Relaxed surfaces of Ti2ReIn (P4/mmm)

Miller indices refer to the conventional cell with roughly a = 3.2 Å, c = 6.6 Å. A slab's termination, or an adsorbate's site, needn't be the most stable one. Unless it was free, the lattice is the bulk crystal's, which may come from another functional.

A (110) slab (4 In, 4 Re and 8 Ti atoms), relaxed in RPBE:
16
Lattice="4.5733 0 0 0 6.7177 0 0 0 21.5599" pbc="T T F"
In 0 3.359 7.051
Ti 2.287 1.373 7.376
Ti 2.287 5.345 7.376
Re 0 0 7.509
Ti 0 1.467 9.584
In 2.287 3.359 9.609
Ti 0 5.251 9.584
Re 2.287 0 9.658
Re 0 0 11.902
Ti 2.287 1.467 11.976
In 0 3.359 11.951
Ti 2.287 5.251 11.976
Re 2.287 0 14.051
Ti 0 1.373 14.184
Ti 0 5.345 14.184
In 2.287 3.359 14.509

A (110) slab with H added as an adsorbate (1 H, 8 In, 8 Re and 16 Ti atoms), relaxed in RPBE with the first 16 atoms held:
33
Lattice="4.5733 6.7177 0 -4.5733 6.7177 0 0 0 21.5599" pbc="T T F"
In 0 3.359 5.801
In 0 10.077 5.801
Ti -2.287 5.345 6.126
Ti 2.287 5.345 6.126
Ti -2.287 8.091 6.126
Ti 2.287 8.091 6.126
Re 0 0 6.259
Re 0 6.718 6.259
Ti 0 1.467 8.334
Ti 0 5.251 8.334
Ti 0 8.185 8.334
Ti 0 11.969 8.334
In -2.287 3.359 8.359
In 2.287 3.359 8.359
Re -2.287 6.718 8.408
Re 2.287 6.718 8.408
In -0.001 3.367 10.694
Ti -2.29 5.252 10.722
Ti 2.287 5.252 10.722
Re -4.565 6.718 10.667
Re -0.007 6.718 10.661
Ti -2.29 8.183 10.722
Ti 2.287 8.184 10.722
In -0.001 10.068 10.694
Re -2.239 6.718 12.823
Re 2.287 6.718 12.799
Ti -0.017 1.399 12.925
Ti 0.013 5.341 12.935
Ti 0.013 8.095 12.935
Ti -0.017 12.036 12.925
In -2.274 3.371 13.26
In -2.274 10.065 13.26
H -3.658 6.718 14.027

A (110) slab with H added as an adsorbate (1 H, 8 In, 8 Re and 16 Ti atoms), relaxed in RPBE with the first 16 atoms held:
33
Lattice="4.5733 6.7177 0 -4.5733 6.7177 0 0 0 21.5599" pbc="T T F"
In 0 3.359 5.801
In 0 10.077 5.801
Ti -2.287 5.345 6.126
Ti 2.287 5.345 6.126
Ti -2.287 8.091 6.126
Ti 2.287 8.091 6.126
Re 0 0 6.259
Re 0 6.718 6.259
Ti 0 1.467 8.334
Ti 0 5.251 8.334
Ti 0 8.185 8.334
Ti 0 11.969 8.334
In -2.287 3.359 8.359
In 2.287 3.359 8.359
Re -2.287 6.718 8.408
Re 2.287 6.718 8.408
Re 0 0 10.66
In 0 3.379 10.682
Ti -2.29 5.255 10.73
Ti 2.29 5.255 10.73
Re 0 6.718 10.662
Ti -2.29 8.18 10.73
Ti 2.29 8.18 10.73
In 0 10.057 10.682
Re -2.259 6.718 12.816
Re 2.259 6.718 12.816
Ti 0 1.407 12.896
Ti 0 5.338 12.935
Ti 0 8.097 12.935
Ti 0 12.029 12.896
In -2.287 3.359 13.276
In 2.287 3.359 13.276
H 0 0 14.146
